Computed properties of Zr3GaSe (Cmcm)

This crystal was built from Zr3AlS (Cmcm; itself a constructed crystal) by replacing S by Se, then replacing Al by Ga.

We optimised the atoms and lattice with plane-wave r2SCAN, keeping the symmetry. For comparison we relaxed it with the hybrid HSE06, PBEsol and the machine-learned potential MACE-MPA-0.

Computing times, on virtual CPUs of a shared AMD EPYC server
Method | k-points | One run
r2SCAN | 10×10×4 | 2.7 min on 1 CPU
PBEsol | 10×10×4 | 1.7 min on 1 CPU
r2SCAN+SOC | 10×10×4 | 2 min on 4 CPUs
HSE06 | 10×10×4 | 62 s on 16 CPUs
HSE12s | 10×10×4 | 77 s on 16 CPUs
MACE-MPA-0 | n/a | under 1 s on 1 CPU
One run is the wall time to compute the 10-atom cell from scratch, at fixed geometry with those k-points, plus any analysis of its bands, orbitals and charges, which differs between methods.

HSE06 tends to make a metal's bands too wide and its moments too large, so a GGA is often nearer to measurement. The density of states is a broadened average over interpolated bands, and can be 20% or more from the value at the Fermi level itself.

Property | r2SCAN | HSE06 | PBEsol | MACE-MPA-0
Formation energy (eV/atom) | −0.841 | −0.847 | −0.784 | −0.736
Volume per atom (Å³) | 21.18 | 20.98 | 20.53 | 20.89
Bulk modulus (GPa) | 114 | n/a | 118 | 107
Density of states within 0.4 eV of E_F (states/eV per atom) | 0.63 | 0.47 | 0.71 | n/a
Shear modulus (GPa) | 40 | n/a | 34 | 42
Debye temperature from elasticity (K) | 295 | n/a | 272 | 302

It has no band gap in r2SCAN, and the states at the Fermi level are mainly Zr d. It has none in HSE06 or HSE12s either.

At 0 K, PBEsol finds no imaginary vibration at the zone centre.

The crystal is orthorhombic (Cmcm). Its primitive cell in POSCAR format:
Zr3GaSe
1.0
1.7742 -6.3299 0
1.7742 6.3299 0
0 0 9.43
Ga Se Zr
2 2 6
Direct
0.2614 0.7386 0.25
0.7386 0.2614 0.75
0 0 0
0 0 0.5
0.9272 0.0728 0.25
0.0728 0.9272 0.75
0.6559 0.3441 0.059
0.3441 0.6559 0.941
0.3441 0.6559 0.559
0.6559 0.3441 0.441